Relaxed crystal structures

MgZr3Sb5 (P63/mcm), relaxed in r2SCAN:
{"group": "P6_3/mcm", "cell": {"a": 9.026, "c": 5.945}, "sites": [["Sb", "4d", "1/3", "2/3", 0], ["Sb", "6g", 0.2787, 0, 0.25], ["Zr", "6g", 0.6215, 0, 0.25], ["Mg", "2b", 0, 0, 0]]}

LiZr3Sb5 (P63/mcm), relaxed in r2SCAN:
{"group": "P6_3/mcm", "cell": {"a": 8.972, "c": 5.88}, "sites": [["Sb", "4d", "1/3", "2/3", 0], ["Sb", "6g", 0.2744, 0, 0.25], ["Zr", "6g", 0.6188, 0, 0.25], ["Li", "2b", 0, 0, 0]]}

HfZr4Sb4 (Cmcm), relaxed in r2SCAN:
{"group": "Cmcm", "cell": {"a": 15.285, "b": 8.783, "c": 5.93}, "sites": [["Zr", "8e", 0.3341, 0, 0], ["Hf", "4c", 0, 0.2813, 0.25], ["Zr", "8g", 0.141, 0.8592, 0.25], ["Sb", "4c", 0, 0.6101, 0.25], ["Sb", "8g", 0.3058, 0.6943, 0.25], ["Sb", "4a", 0, 0, 0]]}

Zr2SnSb3 (P21/m), relaxed in r2SCAN:
{"group": "P2_1/m", "cell": {"a": 7.372, "b": 3.99, "c": 9.841, "beta": 90.05}, "sites": [["Zr", "2e", 0.239, 0.25, 0.3383], ["Zr", "2e", 0.7367, 0.25, 0.1631], ["Sb", "2e", 0.0696, 0.25, 0.6543], ["Sb", "2e", 0.5801, 0.25, 0.8539], ["Sn", "2e", 0.1281, 0.25, 0.0452], ["Sb", "2e", 0.6329, 0.25, 0.4537]]}

Zr2BiSb3 (P21/m), relaxed in r2SCAN:
{"group": "P2_1/m", "cell": {"a": 7.538, "b": 4.058, "c": 9.822, "beta": 89.53}, "sites": [["Zr", "2e", 0.2403, 0.25, 0.344], ["Zr", "2e", 0.7337, 0.25, 0.1665], ["Sb", "2e", 0.0693, 0.25, 0.647], ["Sb", "2e", 0.5644, 0.25, 0.8443], ["Bi", "2e", 0.1371, 0.25, 0.0474], ["Sb", "2e", 0.6307, 0.25, 0.4557]]}

Zr5GaSb3 (Cmcm), relaxed in r2SCAN:
{"group": "Cmcm", "cell": {"a": 15.15, "b": 8.66, "c": 5.931}, "sites": [["Zr", "8e", 0.3375, 0, 0], ["Zr", "4c", 0, 0.2894, 0.25], ["Zr", "8g", 0.1384, 0.8548, 0.25], ["Ga", "4c", 0, 0.6096, 0.25], ["Sb", "8g", 0.3059, 0.6931, 0.25], ["Sb", "4a", 0, 0, 0]]}
